Relaxed crystal structures

RaPt (P63/mmc), relaxed in r2SCAN:
{"group": "P6_3/mmc", "cell": {"a": 5.232, "c": 5.484}, "sites": [["Pt", "2a", 0, 0, 0], ["Ra", "2c", "1/3", "2/3", 0.25]]}

RaBaPt2 (P-6m2), relaxed in r2SCAN:
{"group": "P-6m2", "cell": {"a": 5.155, "c": 5.472}, "sites": [["Pt", "2g", 0, 0, 0.2481], ["Ba", "1c", "1/3", "2/3", 0], ["Ra", "1f", "2/3", "1/3", 0.5]]}

Ra2PdPt (P-3m1), relaxed in r2SCAN:
{"group": "P-3m1", "cell": {"a": 5.22, "c": 5.555}, "sites": [["Pt", "1a", 0, 0, 0], ["Pd", "1b", 0, 0, 0.5], ["Ra", "2d", "1/3", "2/3", 0.2447]]}

BaPt (Cmcm), relaxed in r2SCAN:
{"group": "Cmcm", "cell": {"a": 4.4, "b": 11.614, "c": 4.632}, "sites": [["Ba", "4c", 0, 0.1393, 0.25], ["Pt", "4c", 0, 0.4275, 0.25]]}

RaSrPt2 (P-6m2), relaxed in r2SCAN:
{"group": "P-6m2", "cell": {"a": 5.026, "c": 5.48}, "sites": [["Pt", "2g", 0, 0, 0.2458], ["Sr", "1c", "1/3", "2/3", 0], ["Ra", "1f", "2/3", "1/3", 0.5]]}

Ra2NiPt (P-3m1), relaxed in r2SCAN:
{"group": "P-3m1", "cell": {"a": 5.325, "c": 5.047}, "sites": [["Pt", "1a", 0, 0, 0], ["Ni", "1b", 0, 0, 0.5], ["Ra", "2d", "1/3", "2/3", 0.2513]]}

RaAcIrPt (P3m1), relaxed in PBEsol:
{"group": "P3m1", "cell": {"a": 4.818, "c": 5.635}, "sites": [["Pt", "1a", 0, 0, 0.005], ["Ir", "1a", 0, 0, 0.4978], ["Ac", "1b", "1/3", "2/3", 0.2625], ["Ra", "1c", "2/3", "1/3", 0.7457]]}
